Relaxed structures from a DFT study of NO2 adsorbed on α-cristobalite SiO2(101) with 4.9 single silanols per nm²

They can include metastable forms and reference structures, such as a clean host or a free molecule. Learned potentials proposed many of the starting structures, and made any amorphous part.

A slab (H16NO66Si32, net moment 1 μB), relaxed in r2SCAN+rVV10 with the first 40 atoms held:
115
Lattice="12.8567 0 0 -2.0524 12.6918 0 0 0 25" pbc="T T F"
H 7.08 2.814 5
H 3.353 5.987 5
H -0.375 9.16 5
H 8.755 12.333 5
H 1.73 0.184 5.474
H 10.859 3.357 5.474
H 7.132 6.53 5.474
H 3.405 9.703 5.474
O 5.86 1.102 6.332
O 2.133 4.275 6.332
O 11.262 7.448 6.332
O 7.535 10.621 6.332
Si 6.589 2.542 6.355
Si 2.862 5.715 6.355
Si -0.866 8.888 6.355
Si 8.264 12.061 6.355
Si 2.254 0.294 6.843
O 9.267 0.518 6.773
Si 11.383 3.467 6.843
O 5.539 3.691 6.773
Si 7.656 6.64 6.843
O 1.812 6.864 6.773
Si 3.929 9.813 6.843
O 10.941 10.037 6.773
O 0 2.816 6.898
O 9.129 5.989 6.898
O 5.402 9.162 6.898
O 1.675 12.335 6.898
Si 5.232 0.017 7.345
O 2.383 1.84 7.29
Si 1.505 3.19 7.345
O 11.512 5.013 7.29
Si 10.634 6.363 7.345
O 7.785 8.186 7.29
Si 6.907 9.536 7.345
O 4.058 11.358 7.29
O 7.806 2.577 7.414
O 4.078 5.75 7.414
O 0.351 8.923 7.414
O 9.48 12.096 7.414
Si 9.106 1.719 7.853
O 10.408 2.675 7.864
Si 5.378 4.891 7.853
O 6.679 5.848 7.863
Si 1.649 8.064 7.853
O 2.953 9.019 7.864
Si 10.781 11.238 7.852
O -0.775 12.195 7.863
O 5.25 0.663 8.82
O 1.525 3.832 8.823
O 10.659 7.007 8.822
O 6.911 10.166 8.833
O 5.19 4.311 9.349
O 1.445 7.488 9.348
O 8.919 1.151 9.355
O 10.596 10.668 9.352
O 0.066 2.174 10.24
O 9.183 5.35 10.225
O 1.749 11.689 10.241
Si 4.574 0.421 10.259
Si 0.849 3.592 10.262
Si 9.976 6.763 10.256
O 5.452 8.53 10.282
Si 6.248 9.94 10.286
O 3.551 1.626 10.588
O -0.17 4.8 10.591
O 8.959 7.973 10.582
O 5.251 11.162 10.631
Si 9.391 1.372 10.89
Si 5.656 4.527 10.887
Si 1.921 7.694 10.883
Si 11.069 10.88 10.888
O 10.859 0.759 11.147
O 7.129 3.923 11.144
O 3.387 7.069 11.116
O -0.316 10.277 11.142
O 9.512 2.94 11.259
O 5.771 6.094 11.253
O 2.05 9.26 11.255
O -1.678 12.445 11.267
O 5.736 0.459 11.383
Si 12.407 1.135 11.382
O 2.007 3.614 11.393
Si 8.674 4.314 11.371
O 11.128 6.779 11.391
Si 4.925 7.463 11.391
O 7.419 9.952 11.406
Si 1.234 10.646 11.379
Si 3.328 2.746 11.74
Si -0.404 5.918 11.742
Si 8.748 9.089 11.738
O 8.335 0.6 11.842
O 4.602 3.738 11.829
O 0.863 6.918 11.832
O 10.015 10.088 11.826
Si 5.006 12.301 11.76
O -0.219 1.824 12.842
O 8.906 5.014 12.827
O 1.471 11.325 12.84
O 5.091 8.1 12.875
H 0.686 1.778 13.182
O 2.977 2.02 13.156
H 9.811 4.966 13.167
O -0.757 5.188 13.155
H 5.98 8.12 13.247
O 8.442 8.361 13.163
H 2.375 11.274 13.181
O 4.626 11.64 13.194
H 3.375 1.16 13.328
H -0.377 4.318 13.316
H 8.755 7.456 13.277
H 5.179 10.941 13.562
O 8.232 11.363 14.15
O 6.556 10.123 14.837
N 7.639 10.634 14.875

A slab (H16NO66Si32, net moment 1 μB), relaxed in r2SCAN+rVV10 with the first 40 atoms held:
115
Lattice="12.8567 0 0 -2.0524 12.6918 0 0 0 25" pbc="T T F"
H 7.08 2.814 5
H 3.353 5.987 5
H -0.375 9.16 5
H 8.755 12.333 5
H 1.73 0.184 5.474
H 10.859 3.357 5.474
H 7.132 6.53 5.474
H 3.405 9.703 5.474
O 5.86 1.102 6.332
O 2.133 4.275 6.332
O 11.262 7.448 6.332
O 7.535 10.621 6.332
Si 6.589 2.542 6.355
Si 2.862 5.715 6.355
Si -0.866 8.888 6.355
Si 8.264 12.061 6.355
Si 2.254 0.294 6.843
O 9.267 0.518 6.773
Si 11.383 3.467 6.843
O 5.539 3.691 6.773
Si 7.656 6.64 6.843
O 1.812 6.864 6.773
Si 3.929 9.813 6.843
O 10.941 10.037 6.773
O 0 2.816 6.898
O 9.129 5.989 6.898
O 5.402 9.162 6.898
O 1.675 12.335 6.898
Si 5.232 0.017 7.345
O 2.383 1.84 7.29
Si 1.505 3.19 7.345
O 11.512 5.013 7.29
Si 10.634 6.363 7.345
O 7.785 8.186 7.29
Si 6.907 9.536 7.345
O 4.058 11.358 7.29
O 7.806 2.577 7.414
O 4.078 5.75 7.414
O 0.351 8.923 7.414
O 9.48 12.096 7.414
Si 9.106 1.719 7.854
O 10.407 2.675 7.864
Si 5.378 4.891 7.853
O 6.679 5.848 7.863
Si 1.651 8.065 7.851
O 2.953 9.021 7.863
Si 10.78 11.238 7.853
O -0.775 12.193 7.863
O 5.246 0.66 8.824
O 1.518 3.833 8.824
O 10.651 7.004 8.825
O 6.923 10.179 8.823
O 1.466 7.486 9.348
O 8.919 1.147 9.354
O 5.187 4.314 9.35
O 10.587 10.663 9.351
O 0.041 2.195 10.25
O 9.165 5.367 10.242
O 1.7 11.729 10.248
Si 4.561 0.441 10.263
Si 0.836 3.606 10.264
Si 9.964 6.776 10.261
O 5.443 8.546 10.252
Si 6.24 9.957 10.262
O 3.56 1.666 10.585
O -0.173 4.825 10.587
O 8.957 7.997 10.582
O 5.233 11.177 10.583
Si 9.376 1.373 10.893
Si 5.647 4.542 10.888
Si 1.924 7.727 10.884
Si 11.048 10.887 10.89
O 10.844 0.767 11.164
O 7.115 3.934 11.156
O 5.767 6.113 11.235
O 3.391 7.119 11.161
O 2.043 9.299 11.222
O -0.34 10.279 11.153
O -1.692 12.456 11.248
O 9.493 2.943 11.252
O 5.718 0.453 11.395
Si 12.394 1.145 11.387
O 1.991 3.632 11.396
Si 8.662 4.319 11.38
O 11.116 6.79 11.399
Si 4.941 7.49 11.382
O 7.396 9.973 11.395
Si 1.206 10.668 11.378
Si 3.318 2.775 11.745
Si -0.404 5.943 11.739
Si 8.72 9.109 11.739
Si 4.993 12.288 11.741
O 8.311 0.598 11.835
O 4.586 3.774 11.838
O 0.854 6.955 11.822
O 9.988 10.109 11.835
O 8.898 5 12.843
O 1.442 11.33 12.848
O -0.219 1.815 12.851
O 5.192 8.144 12.855
O 8.366 8.374 13.149
H 0.69 1.776 13.18
O 2.965 2.04 13.155
H 9.799 4.943 13.188
O -0.724 5.227 13.166
H 6.109 8.116 13.166
H 2.339 11.255 13.2
O 4.648 11.555 13.154
H 3.379 1.19 13.338
H -0.304 4.38 13.347
H 8.763 7.513 13.318
H 5.057 10.702 13.332
O 2.836 5.857 13.929
O 2.415 8.004 14.123
N 2.591 6.882 14.489

A slab (H16NO66Si32, net moment 1 μB), relaxed in r2SCAN+rVV10 with the first 40 atoms held:
115
Lattice="12.8567 0 0 -2.0524 12.6918 0 0 0 25" pbc="T T F"
H 7.08 2.814 5
H 3.353 5.987 5
H -0.375 9.16 5
H 8.755 12.333 5
H 1.73 0.184 5.474
H 10.859 3.357 5.474
H 7.132 6.53 5.474
H 3.405 9.703 5.474
O 5.86 1.102 6.332
O 2.133 4.275 6.332
O 11.262 7.448 6.332
O 7.535 10.621 6.332
Si 6.589 2.542 6.355
Si 2.862 5.715 6.355
Si -0.866 8.888 6.355
Si 8.264 12.061 6.355
Si 2.254 0.294 6.843
O 9.267 0.518 6.773
Si 11.383 3.467 6.843
O 5.539 3.691 6.773
Si 7.656 6.64 6.843
O 1.812 6.864 6.773
Si 3.929 9.813 6.843
O 10.941 10.037 6.773
O 0 2.816 6.898
O 9.129 5.989 6.898
O 5.402 9.162 6.898
O 1.675 12.335 6.898
Si 5.232 0.017 7.345
O 2.383 1.84 7.29
Si 1.505 3.19 7.345
O 11.512 5.013 7.29
Si 10.634 6.363 7.345
O 7.785 8.186 7.29
Si 6.907 9.536 7.345
O 4.058 11.358 7.29
O 7.806 2.577 7.414
O 4.078 5.75 7.414
O 0.351 8.923 7.414
O 9.48 12.096 7.414
Si 1.645 8.064 7.849
Si 9.106 1.719 7.855
O 10.408 2.674 7.863
Si 5.377 4.893 7.855
O 6.68 5.846 7.865
O 2.954 9.013 7.867
Si 10.782 11.239 7.852
O -0.774 12.196 7.862
O 5.268 0.654 8.825
O 1.536 3.837 8.82
O 10.645 7.008 8.822
O 6.938 10.149 8.838
O 1.398 7.49 9.339
O 8.919 1.152 9.357
O 5.175 4.339 9.362
O 10.609 10.671 9.352
O 0.069 2.167 10.212
O 1.796 11.645 10.231
Si 4.607 0.384 10.265
Si 0.861 3.578 10.256
O 9.203 5.348 10.254
Si 9.986 6.768 10.271
O 5.488 8.506 10.288
Si 6.295 9.913 10.296
O 3.572 1.579 10.597
O -0.155 4.782 10.598
O 8.975 7.975 10.621
O 5.283 11.132 10.614
Si 9.395 1.364 10.893
Si 5.644 4.523 10.902
Si 1.91 7.664 10.862
Si 11.088 10.894 10.884
O 3.379 7.014 11.012
O 10.869 0.759 11.135
O 7.122 3.925 11.122
O -0.298 10.28 11.134
O 9.499 2.93 11.273
O 5.735 6.078 11.339
O 2.055 9.219 11.274
O -1.648 12.462 11.254
O 5.763 0.415 11.395
Si 12.416 1.139 11.365
O 2.023 3.575 11.382
Si 8.666 4.308 11.382
O 11.167 6.785 11.375
Si 4.893 7.458 11.364
O 7.444 9.92 11.429
Si 1.255 10.62 11.374
Si 3.336 2.702 11.74
Si -0.397 5.897 11.748
O 8.35 0.573 11.843
O 4.601 3.708 11.84
Si 8.796 9.092 11.791
O 10.031 10.133 11.83
Si 5.039 12.255 11.756
O 0.897 6.872 11.851
O -0.214 1.844 12.819
O 8.838 4.994 12.848
O 5.009 8.209 12.803
O 1.498 11.311 12.832
H 0.686 1.796 13.17
O 2.995 1.977 13.158
H 9.739 5.041 13.196
O -0.764 5.177 13.159
O 8.694 8.402 13.246
H 2.408 11.278 13.16
O 4.691 11.533 13.174
H 3.34 1.087 13.295
H -0.412 4.293 13.313
H 8.404 7.486 13.291
H 5.127 10.693 13.353
H 4.626 7.742 13.553
N 2.782 5.539 13.991
O 2.016 4.717 14.367
O 3.359 6.439 14.536

A slab (H16NO66Si32, net moment 1 μB), relaxed in r2SCAN+rVV10 with the first 40 atoms held:
115
Lattice="12.8567 0 0 -2.0524 12.6918 0 0 0 25" pbc="T T F"
H 7.08 2.814 5
H 3.353 5.987 5
H -0.375 9.16 5
H 8.755 12.333 5
H 1.73 0.184 5.474
H 10.859 3.357 5.474
H 7.132 6.53 5.474
H 3.405 9.703 5.474
O 5.86 1.102 6.332
O 2.133 4.275 6.332
O 11.262 7.448 6.332
O 7.535 10.621 6.332
Si 6.589 2.542 6.355
Si 2.862 5.715 6.355
Si -0.866 8.888 6.355
Si 8.264 12.061 6.355
Si 2.254 0.294 6.843
O 9.267 0.518 6.773
Si 11.383 3.467 6.843
O 5.539 3.691 6.773
Si 7.656 6.64 6.843
O 1.812 6.864 6.773
Si 3.929 9.813 6.843
O 10.941 10.037 6.773
O 0 2.816 6.898
O 9.129 5.989 6.898
O 5.402 9.162 6.898
O 1.675 12.335 6.898
Si 5.232 0.017 7.345
O 2.383 1.84 7.29
Si 1.505 3.19 7.345
O 11.512 5.013 7.29
Si 10.634 6.363 7.345
O 7.785 8.186 7.29
Si 6.907 9.536 7.345
O 4.058 11.358 7.29
O 7.806 2.577 7.414
O 4.078 5.75 7.414
O 0.351 8.923 7.414
O 9.48 12.096 7.414
Si 9.105 1.718 7.854
O 10.407 2.675 7.864
Si 5.378 4.892 7.854
O 6.68 5.848 7.863
Si 1.651 8.064 7.851
O 2.952 9.021 7.863
Si 10.779 11.238 7.853
O -0.775 12.193 7.863
O 5.25 0.659 8.824
O 1.518 3.832 8.825
O 10.649 7.004 8.825
O 6.926 10.182 8.821
O 1.466 7.48 9.346
O 8.915 1.145 9.353
O 5.189 4.324 9.355
O 10.583 10.666 9.351
O 0.05 2.182 10.244
O 5.457 8.532 10.237
Si 4.571 0.432 10.265
Si 0.838 3.596 10.264
O 9.181 5.357 10.251
Si 9.972 6.772 10.266
Si 6.245 9.947 10.259
O 1.722 11.715 10.252
O 3.565 1.652 10.589
O -0.177 4.808 10.597
O 8.961 7.987 10.596
O 5.23 11.16 10.585
Si 9.377 1.361 10.892
Si 5.653 4.544 10.892
Si 1.933 7.709 10.881
Si 11.052 10.883 10.888
O -0.334 10.275 11.133
O 10.848 0.756 11.153
O 7.121 3.932 11.153
O 3.403 7.108 11.15
O 2.042 9.28 11.228
O 9.493 2.929 11.258
O 5.776 6.112 11.26
O -1.685 12.45 11.256
O 5.729 0.449 11.395
Si 12.396 1.137 11.383
O 1.997 3.621 11.394
Si 8.669 4.31 11.386
O 11.133 6.793 11.394
Si 4.949 7.492 11.381
O 7.403 9.97 11.389
Si 1.211 10.654 11.374
Si 3.325 2.767 11.743
Si -0.4 5.934 11.742
Si 8.726 9.108 11.744
Si 4.997 12.272 11.742
O 8.319 0.578 11.836
O 4.59 3.769 11.836
O 0.877 6.923 11.824
O 9.996 10.104 11.835
O -0.225 1.816 12.845
O 5.185 8.182 12.838
O 8.901 4.983 12.851
O 1.443 11.308 12.851
H 0.681 1.767 13.182
O 2.974 2.04 13.158
H 9.805 4.938 13.191
O -0.731 5.228 13.172
H 6.09 8.136 13.178
O 8.364 8.391 13.161
H 2.351 11.26 13.182
O 4.644 11.537 13.152
H 5.011 10.66 13.307
H 3.404 1.201 13.352
H -0.329 4.371 13.351
H 8.79 7.552 13.364
O -0.322 8.713 13.878
O 1.822 8.493 14.298
N 0.65 8.452 14.519

A slab (H16NO66Si32, net moment 1 μB), relaxed in r2SCAN+rVV10 with the first 40 atoms held:
115
Lattice="12.8567 0 0 -2.0524 12.6918 0 0 0 25" pbc="T T F"
H 7.08 2.81 5
H 3.35 5.99 5
H -0.38 9.16 5
H 8.76 12.33 5
H 1.73 0.18 5.47
H 10.86 3.36 5.47
H 7.13 6.53 5.47
H 3.4 9.7 5.47
O 5.86 1.1 6.33
O 2.13 4.28 6.33
O 11.26 7.45 6.33
O 7.54 10.62 6.33
Si 6.59 2.54 6.36
Si 2.86 5.72 6.36
Si -0.87 8.89 6.36
Si 8.26 12.06 6.36
Si 2.25 0.29 6.84
O 9.27 0.52 6.77
Si 11.38 3.47 6.84
O 5.54 3.69 6.77
Si 7.66 6.64 6.84
O 1.81 6.86 6.77
Si 3.93 9.81 6.84
O 10.94 10.04 6.77
O 0 2.82 6.9
O 9.13 5.99 6.9
O 5.4 9.16 6.9
O 1.68 12.34 6.9
Si 5.23 0.02 7.34
O 2.38 1.84 7.29
Si 1.5 3.19 7.34
O 11.51 5.01 7.29
Si 10.63 6.36 7.34
O 7.78 8.19 7.29
Si 6.91 9.54 7.34
O 4.06 11.36 7.29
O 7.81 2.58 7.41
O 4.08 5.75 7.41
O 0.35 8.92 7.41
O 9.48 12.1 7.41
Si 1.65 8.064 7.849
Si 10.772 11.238 7.849
Si 9.108 1.72 7.851
O 10.408 2.677 7.861
Si 5.38 4.892 7.85
O 6.683 5.846 7.859
O 2.952 9.017 7.86
O -0.774 12.185 7.864
O 5.259 0.638 8.831
O 1.527 3.828 8.822
O 10.662 7.004 8.817
O 6.926 10.187 8.817
O 8.928 1.149 9.35
O 10.536 10.664 9.339
O 5.19 4.327 9.353
O 1.461 7.501 9.354
O 0.092 2.148 10.243
O 9.198 5.338 10.219
O 5.468 8.521 10.229
Si 4.598 0.407 10.282
Si 0.864 3.572 10.266
Si 9.985 6.753 10.254
Si 6.256 9.94 10.258
O 1.719 11.704 10.269
O 3.598 1.635 10.601
O -0.16 4.776 10.604
O 8.964 7.957 10.585
O 5.24 11.142 10.606
Si 9.397 1.364 10.887
Si 5.662 4.538 10.89
Si 1.922 7.706 10.892
Si 11.04 10.849 10.866
O -0.345 10.214 11.029
O 10.869 0.754 11.138
O 7.135 3.933 11.136
O 3.399 7.111 11.147
O 9.516 2.932 11.26
O 5.775 6.106 11.264
O 2.027 9.268 11.301
O -1.678 12.408 11.262
O 5.752 0.411 11.413
Si 12.421 1.109 11.379
O 2.024 3.603 11.394
Si 8.683 4.308 11.367
O 11.142 6.766 11.385
Si 4.949 7.486 11.367
O 7.419 9.946 11.381
Si 1.175 10.641 11.365
Si -0.395 5.904 11.744
Si 8.731 9.072 11.739
O 8.338 0.593 11.825
Si 3.351 2.748 11.751
O 4.612 3.759 11.841
O 0.874 6.907 11.832
O 10.008 10.061 11.834
Si 5.036 12.257 11.773
O -0.199 1.787 12.842
O 8.91 5.012 12.822
O 5.165 8.183 12.83
O 1.32 11.336 12.828
O 8.371 8.336 13.147
H 0.706 1.741 13.18
O 3.005 2.02 13.166
H 9.809 4.953 13.175
O -0.741 5.197 13.169
H 6.073 8.17 13.167
O 4.83 11.545 13.21
H 3.426 1.172 13.343
H -0.347 4.337 13.349
H 8.713 7.445 13.283
H 4.947 10.591 13.26
H 1.824 10.849 13.491
N 2.581 8.183 14.223
O 2.691 9.315 14.604
O 2.797 7.127 14.715
